Relaxed point defects in MoTa7N8 (Imm2)

Each is one defect in a periodic cell, named by the atoms that it adds and removes. Nearby atoms may have rearranged, and its site needn't be the most stable one. Unless it was free, the lattice is the bulk crystal's, which may come from another functional.

One interstitial H atom (HMo4N32Ta28), relaxed in r2SCAN with the lattice free:
65
Lattice="-5.871 -5.7398 0.0006 -0.001 5.7398 10.1815 -0.002 22.9594 20.3631" pbc="T T T"
N -5.855 -4.319 1.697
N -2.922 -1.458 1.693
N -4.385 -1.454 4.23
N -1.448 1.408 4.235
Ta -5.801 -0.024 5.049
Mo -2.919 2.849 5.086
N -5.837 -1.474 6.793
N -5.837 1.425 6.793
N -2.919 1.401 6.791
N -2.94 4.28 6.806
Ta -4.385 2.845 7.623
Ta -1.459 5.715 7.715
N -4.382 1.415 9.326
N -4.389 4.277 9.327
N -1.46 4.277 9.333
N -1.46 7.153 9.333
Ta -5.857 2.846 10.178
Mo -5.859 5.715 10.176
Ta -2.93 5.715 10.18
Ta -2.923 8.586 10.179
N -5.858 4.27 11.876
N -2.923 7.15 11.874
N -5.858 7.161 11.876
N -2.921 10.023 11.871
Ta -4.389 5.715 12.706
Ta -4.392 8.586 12.732
Ta -1.452 8.584 12.733
Ta -1.45 11.455 12.704
N -4.386 7.145 14.412
N -4.401 10.03 14.413
N -1.445 10.015 14.391
N -1.445 12.896 14.391
Ta -2.975 11.455 15.236
Ta -5.859 8.584 15.261
Ta -5.866 11.455 15.269
Mo -2.92 14.322 15.268
H -1.449 11.455 16.13
N -5.86 10.017 16.966
N -5.86 12.894 16.966
N -2.941 12.89 16.987
N -2.92 15.77 16.972
Ta -4.395 11.455 17.832
Ta -4.386 14.325 17.805
Ta -1.458 14.325 17.803
Ta -1.458 17.195 17.828
N -4.389 12.894 19.509
N -4.383 15.755 19.508
N -1.46 15.753 19.506
N -1.46 18.638 19.506
Ta -2.922 17.195 20.35
Ta -5.858 14.325 20.359
Mo -5.855 17.195 20.365
Ta -2.924 20.064 20.361
N -5.857 15.75 22.06
N -2.922 18.628 22.053
Ta -4.398 17.195 22.886
Ta -4.393 20.065 22.913
Ta -1.453 20.067 22.914
Ta -1.451 22.935 22.893
N -4.402 18.62 24.594
N -1.45 21.502 24.598
Ta -5.86 20.066 25.443
Ta -2.914 22.935 25.449
Ta -4.382 22.935 28.012
Ta -1.459 25.805 27.985
